Relaxed structures: amorphous Si69Mg19Ta12 oxynitride with 20% N

A learned potential made each cell by melting and quenching, and set its density. DFT then relaxed only the atoms.

A cell of the glass (Mg5N10O40Si20Ta4), relaxed in r2SCAN:
79
Lattice="10.1935 0 0 0 10.1935 0 0 0 10.1935" pbc="T T T"
O 3.742 8.662 0.044
O 2.293 6.034 0.184
Mg 9.831 7.132 0.381
O 7.615 7.206 0.448
N 0.83 8.901 0.686
O 5.067 6.728 0.821
Si 6.525 6.045 0.917
O 7.413 9.734 1.216
Ta 3.316 7.272 1.278
N 6.856 2.888 1.505
N 9.927 6.003 2.073
O 1.014 3.394 2.234
Si 1.148 9.243 2.316
O 3.18 1.801 2.417
Mg 5.149 2.017 2.469
N 6.92 5.533 2.48
O 2.725 8.74 2.556
O 5.336 0.102 2.716
O 0.921 0.623 2.75
Si 7.3 3.871 2.786
Si 0.012 4.521 2.834
Si 6.817 9.691 2.76
Si 1.702 2.074 2.898
O 3.62 6.216 2.901
O 6.617 8.091 3.01
O 8.851 3.726 3.268
O 0.288 8.296 3.398
Si 9.948 6.756 3.598
Si 6.913 6.702 3.742
O 7.806 0.158 3.789
Mg 3.724 0.182 3.857
O 6.349 3.532 4.075
O 0.583 5.322 4.264
O 1.557 2.469 4.542
Si 4.067 6.037 4.461
O 4.529 1.863 4.624
N 8.445 6.752 4.561
O 5.628 6.461 4.735
O 3.971 4.465 4.973
Si 5.119 3.233 5.103
O 2.374 0.01 5.334
O 2.993 6.915 5.301
Mg 8.598 0.119 5.433
Si 1.57 1.3 5.732
Mg 1.433 4.263 5.891
O 10.183 1.07 6.114
Si 8.794 7.076 6.207
O 0.196 7.383 6.159
O 5.737 3.217 6.618
O 8.002 8.504 6.575
Ta 2.024 7.43 6.899
O 1.994 2.287 7.01
O 9.94 3.778 7.032
O 8.426 5.939 7.335
N 7.905 0.803 7.359
O 3.741 8.341 7.392
O 4.855 0.835 7.518
N 2.068 5.694 7.607
Ta 9.343 1.884 7.857
Si 5.258 2.355 7.9
Si 7.627 9.428 7.917
Si 9.159 4.709 8.154
O 1.293 8.637 8.287
O 3.925 3.058 8.494
Si 2.519 2.283 8.605
Ta 4.248 9.571 8.63
N 6.23 9.125 8.905
N 8.488 3.377 9
O 0.073 0.813 9.059
O 8.635 8.882 9.13
N 2.62 0.658 9.181
O 6.18 2.299 9.206
Si 1.626 5.144 9.153
O 10.174 5.535 9.225
O 1.639 3.501 9.321
Si 1.211 9.805 9.458
O 6.621 4.908 9.973
Si 7.083 3.321 10.081
Si 7.337 8.754 10.165

A cell of the glass (Mg6N10O41Si20Ta4), relaxed in r2SCAN:
81
Lattice="10.2601 0 0 0 10.2601 0 0 0 10.2601" pbc="T T T"
O 7.475 0.056 0.071
N 4.741 0.504 0.426
O 1.984 0.434 0.689
O 7.885 3.254 0.746
O 10.022 1.853 0.756
O 8.383 7.132 0.846
O 6.031 8.286 0.828
Si 9.484 3.369 0.926
O 2.483 7.001 1.032
Si 6.182 9.993 1.015
O 5.941 5.841 1.191
Si 3.396 0.436 1.572
Si 6.941 7.084 1.622
O 9.953 3.886 2.378
N 3.453 9.214 2.444
O 3.443 1.764 2.547
Si 2.607 7.729 2.544
N 6.069 10.105 2.718
Mg 4.861 5.24 2.756
O 1.123 7.835 3.235
N 6.742 7.334 3.312
O 5.566 3.249 3.397
N 3.656 6.862 3.586
Ta 5.133 8.803 3.625
Si 3.968 2.717 3.775
O 8.114 2.691 3.762
Si 9.683 3.083 3.771
O 0.307 1.761 3.929
N 3.298 4.235 3.911
O 9.515 9.454 4.094
Si 6.84 3.419 4.403
Si 0.038 8.075 4.44
O 7.11 5.018 4.589
Si 7.579 6.611 4.611
Si 3.016 5.67 4.683
N 9.321 6.664 4.658
O 4.087 1.824 5.12
O 9.946 4.006 5.061
Ta 0.2 0.438 5.316
O 1.495 5.904 5.314
N 4.697 9.293 5.473
Si 10.212 5.499 5.552
O 6.547 2.742 5.836
O 0.636 8.638 5.914
O 1.94 0.685 5.963
O 7.142 7.266 6.028
O 3.822 5.957 6.17
Ta 3.807 0.415 6.437
O 9.472 1.094 6.643
Mg 4.197 7.842 7.08
O 9.763 5.473 7.172
Si 5.923 2.81 7.303
O 7.419 9.685 7.265
Si 7.187 8.15 7.406
O 5.219 4.274 7.544
Si 3.798 5.096 7.587
O 2.604 3.97 7.667
O 3.038 9.35 7.68
N 4.936 1.528 7.864
Mg 1.135 8.858 7.889
O 5.832 7.706 8.145
Mg 8.23 0.844 8.169
O 7.325 2.719 8.296
O 8.477 7.645 8.427
N 3.556 6.288 8.797
O 1.045 2.187 8.921
Ta 9.252 5.924 8.922
Si 2.17 3.35 9.114
O 7.453 5.144 9.144
O 0.798 6.882 9.223
O 0.007 10.014 9.299
Si 4.701 1.796 9.576
Si 7.062 3.644 9.685
O 3.277 2.474 9.838
Mg 5.299 6.848 9.778
Si 2.217 6.223 9.876
O 5.588 3.127 10.034
O 9.817 4.461 10.013
Si 0.765 1.009 10.057
O 1.978 4.618 10.126
Mg 8.753 8.853 10.145

A cell of the glass (Mg6N11O41Si22Ta3), relaxed in r2SCAN:
83
Lattice="10.3554 0 0 0 10.3554 0 0 0 10.3554" pbc="T T T"
N 4.6 7.246 0.007
Si 4.094 3.139 0.132
O 2.483 3.173 0.111
Si 0.112 6.585 0.154
Si 5.438 8.706 0.172
O 0.004 3.088 0.298
N 0.015 9.895 0.279
O 4.713 4.59 0.434
O 7.046 8.31 0.568
Si 6.013 1.07 1.008
O 9.399 5.709 0.952
Si 7.851 5.292 1.112
N 7.749 3.62 1.228
Mg 2.946 6.857 1.249
O 0.955 7.571 1.198
O 4.753 2.209 1.331
N 5.148 9.984 1.279
Si 0.082 8.971 1.667
O 2.448 5.251 2.093
Si 7.487 7.913 2.13
O 9.022 8.382 2.234
O 7.008 1.352 2.293
O 7.297 6.29 2.279
O 3.622 8.1 2.539
Si 7.799 2.737 2.67
O 0.727 9.744 2.926
O 9.309 2.493 3.214
O 6.488 8.583 3.196
O 3.106 0.377 3.289
Mg 4.148 2.018 3.296
Ta 4.679 9.288 3.291
Si 2.404 4.876 3.611
Si 1.617 0.255 3.932
O 7.077 3.365 4.021
O 3.531 3.71 3.965
N 0.799 4.462 4.18
O 1.115 1.766 4.292
Si 0.009 2.946 4.374
O 5.216 0.722 4.623
O 2.834 6.14 4.587
O 8.605 5.43 4.68
O 0.307 7.199 4.946
Si 10.195 5.639 5.02
O 4.346 8.42 5.026
Si 7.891 4.08 5.299
Mg 4.765 4.127 5.382
O 1.67 9.93 5.381
Si 3.565 7.139 5.618
N 9.402 3.245 5.854
Si 4.947 0.937 6.19
O 4.714 6.07 6.155
N 6.622 4.341 6.375
O 4.377 2.459 6.458
Si 0.699 7.283 6.574
N 2.403 7.777 6.746
N 0.139 5.612 6.767
Si 2.319 9.53 6.8
O 3.759 0.037 6.891
Si 6.074 5.793 7.095
O 6.258 0.89 7.242
O 0.003 8.551 7.257
Si 10.005 4.059 7.356
O 6.963 7.014 7.448
Mg 5.887 3.037 7.903
Mg 2.848 1.772 7.985
O 1.624 0.031 8.05
O 1.065 3.433 8.198
O 5.286 5.15 8.426
N 8.728 3.886 8.511
O 8.079 9.543 8.517
Si 6.752 0.123 8.655
O 9.495 1.273 8.701
Ta 10.08 9.808 8.829
Mg 7.838 7.57 9.026
O 5.588 9.415 9.048
O 4.386 2.465 9.062
O 9.728 7.525 9.456
Ta 8.695 2.614 9.827
Si 1.161 3.848 9.845
N 6.89 1.353 9.874
O 1.177 5.488 9.895
Si 5.353 5.817 9.942
O 7.009 5.813 10.133

A cell of the glass (Mg5N10O40Si20Ta4), relaxed in r2SCAN:
79
Lattice="10.1935 0 0 0 10.1935 0 0 0 10.1935" pbc="T T T"
Mg 9.031 1.056 0.006
Si 2.573 7.318 0.029
O 1.119 1.161 0.207
O 6.859 1.216 0.323
Si 5.552 7.254 0.289
O 4.881 3.104 0.441
O 8.496 5.426 0.564
O 4.056 7.694 0.631
Si 1.803 10.045 0.931
O 1.758 3.66 1.032
Si 5.129 4.549 1.133
O 1.885 6.271 1.077
O 3.257 0.134 1.515
O 6.648 7.272 1.538
Si 7.562 5.916 1.777
Si 6.936 0.754 1.897
Si 2.22 4.917 2
O 3.862 4.907 2.026
N 8.395 10.146 2.026
N 6.514 4.626 2.159
O 0.845 9.684 2.167
O 5.634 10.108 2.357
Si 4.077 0.119 2.931
Si 9.79 0.134 2.93
O 7.056 2.069 2.851
O 8.278 6.491 3.199
O 3.973 1.734 3.338
Mg 7.901 8.572 3.343
Si 6.863 3.531 3.396
O 10.112 1.583 3.613
N 1.7 4.78 3.624
Mg 0.23 3.458 4.199
O 8.221 4.125 4.162
N 3.657 9.265 4.161
O 9.557 9.468 4.312
O 5.655 3.512 4.477
Si 4.399 2.434 4.714
Si 8.02 5.715 4.679
O 6.607 8.904 4.699
Mg 5.071 7.558 4.858
Si 2.64 4.988 5.066
O 3.98 5.912 5.066
O 6.575 5.986 5.273
Ta 9.718 0.889 5.617
N 3.278 3.389 5.595
O 9.18 6.067 5.711
O 7.907 1.026 5.799
N 5.044 1.354 5.835
Si 3.287 9.355 5.805
O 0.152 2.565 5.937
Mg 5.222 4.711 6.096
Ta 6.223 10.14 6.113
O 2.329 8.153 6.339
O 1.818 5.559 6.401
O 2.651 0.567 6.46
O 4.729 8.879 6.52
O 0.098 10.028 7.077
Ta 3.309 2.167 7.325
Si 9.018 6.589 7.274
Si 1.843 6.939 7.282
N 8.104 8.056 7.371
O 4.972 3.372 7.728
N 0.275 7.335 7.788
O 6.635 0.142 8.027
Si 9.655 8.835 7.978
O 8.689 5.285 8.166
O 2.067 2.847 8.605
O 4.252 1.185 8.692
O 2.713 6.761 8.687
Si 7.406 8.991 8.66
Ta 5.751 2.264 9.206
O 7.194 3.52 9.193
N 8.881 9.474 9.332
O 6.208 8.16 9.363
Si 8.604 4.306 9.476
N 9.687 3.066 9.772
Si 1.129 2.799 9.985
O 1.804 8.755 10.137
O 5.447 5.653 10.157

A cell of the glass (Mg6N9O40Si20Ta3), relaxed in r2SCAN:
78
Lattice="10.1323 0 0 0 10.1323 0 0 0 10.1323" pbc="T T T"
Ta 0.774 5.957 0.121
N 2.533 6.73 0.207
Mg 4.726 2.547 0.433
O 8.256 0.5 0.676
O 0.273 2.061 0.773
Si 9.849 0.52 0.941
O 2.828 2.225 1.045
Si 6.361 4.739 1.123
O 6.675 6.334 1.05
O 3.048 9.317 1.098
O 5.657 1.083 1.193
O 9.823 6.749 1.321
Si 5.776 7.673 1.255
O 4.703 4.638 1.384
N 1.535 4.609 1.465
Si 1.467 2.886 1.584
Si 6.953 0.367 1.654
O 6.721 8.844 1.899
Ta 3.231 5.723 2
N 4.432 7.416 2.259
O 0.17 9.991 2.331
O 7.119 4.19 2.488
Si 3.257 8.636 2.627
O 2.048 7.64 2.974
Mg 0.067 7.659 3.026
O 7.418 0.704 3.196
O 1.078 2.657 3.158
Mg 1.119 4.512 3.689
N 3.041 4.938 3.703
O 3.534 9.877 3.699
Mg 0.395 1.021 3.842
Si 6.829 4.297 4.06
O 8.797 8.409 4.142
O 5.68 5.384 4.344
O 0.034 5.974 4.263
Ta 7.268 9.309 4.367
O 6.291 2.872 4.702
O 5.675 8.27 4.762
Si 4.137 5.227 4.888
O 8.108 4.558 5.002
Si 3.439 0.204 5.287
O 1.901 0.785 5.408
Si 9.313 5.544 5.53
O 9.67 1.468 5.564
O 3.761 6.563 5.671
O 7.424 0.055 5.916
Si 4.652 7.856 5.941
Si 5.232 2.8 5.951
O 4.184 4.004 5.962
N 4.527 1.264 6.098
O 3.543 9.01 6.182
Mg 7.897 1.877 6.261
O 0.095 4.479 6.417
O 8.729 6.756 6.427
Si 0.717 1.006 6.548
O 5.457 7.567 7.288
O 0.503 9.718 7.285
N 6.178 2.679 7.408
O 0.992 2.23 7.6
Si 5.138 1.229 7.788
Si 0.043 3.57 7.775
O 8.629 2.956 7.923
Si 8.59 6.828 8.057
O 5.977 10.039 8.159
O 7.86 5.336 8.318
Si 7.242 3.776 8.499
Si 6.04 8.455 8.492
O 7.58 7.977 8.635
Si 0.778 8.806 8.617
N 0.031 7.281 8.671
O 2.47 8.876 8.795
O 4.039 1.531 8.901
O 0.419 4.435 9.045
O 0.507 9.902 9.836
Mg 2.556 0.734 9.95
N 5.066 8.125 9.862
N 6.529 3.694 9.977
Si 3.339 8.163 10.02

A cell of the glass (Mg5N10O40Si20Ta4), relaxed in r2SCAN:
79
Lattice="10.1935 0 0 0 10.1935 0 0 0 10.1935" pbc="T T T"
Mg 3.856 5.423 0.02
O 1.188 7.84 0.118
O 2.814 9.84 0.148
O 5.585 8.593 0.328
O 0.237 3.89 0.366
O 9.188 6.456 0.352
O 8.019 4.098 0.591
Mg 6.469 5.06 1.144
Si 8.45 0.599 1.227
O 9.508 9.511 1.346
Si 9.295 3.637 1.514
Ta 10.049 7.646 1.454
Si 3.031 0.085 1.713
Si 5.772 9.164 1.839
O 2.483 1.597 1.943
O 4.654 5.751 1.859
O 7.136 10.121 1.919
O 4.593 0.076 2.047
N 9.03 2.009 2.175
O 2.26 9.25 2.701
O 2.115 4.052 2.906
N 9.6 4.724 2.857
N 1.221 6.874 2.855
O 8.747 7.348 3.046
N 5.897 8.022 3.056
N 6.835 5.315 3.165
Si 5.467 6.389 3.153
Si 2.342 2.464 3.316
Si 1.016 5.21 3.362
Si 8.385 5.794 3.525
Si 9.415 1.836 3.858
Si 1.877 8.163 3.862
Mg 7.606 8.754 4.058
N 0.932 1.949 4.157
O 3.714 2.221 4.204
O 8.25 0.667 4.382
O 4.888 5.999 4.738
O 0.97 5.215 4.95
O 3.102 7.757 4.851
O 0.874 8.969 4.88
O 5.702 0.482 5.246
O 6.381 2.695 5.191
O 8.352 5.805 5.218
O 9.189 2.676 5.327
Si 4.795 1.903 5.405
Mg 6.455 4.723 5.363
Si 7.163 1.25 5.552
Si 0.59 2.35 5.83
Si 3.923 6.766 5.868
N 8.296 8.396 6.035
Si 8.868 6.831 6.439
O 0.32 6.871 6.547
O 1.348 3.58 6.597
Si 1.26 5.38 6.579
O 2.833 5.831 6.639
N 0.957 1.026 6.81
Ta 0.742 9.369 6.796
N 4.242 2.287 6.909
O 4.822 7.464 7.035
O 5.744 4.609 7.125
N 7.678 0.874 7.164
Si 8.056 9.361 7.421
O 8.443 6.05 7.831
Mg 2.535 2.62 7.888
Si 5.066 3.411 7.925
O 2.127 8.858 7.971
O 9.545 9.307 8.116
O 0.733 5.156 8.231
O 8.735 3.223 8.321
O 6.992 8.635 8.392
Si 7.692 1.967 8.564
O 6.227 2.59 8.82
Ta 5.513 7.57 8.898
O 3.842 3.833 8.994
Ta 9.315 4.868 9.145
O 3.567 7.323 9.482
Si 2.423 8.482 9.529
O 5.893 5.951 9.628
O 8.183 1.112 9.898
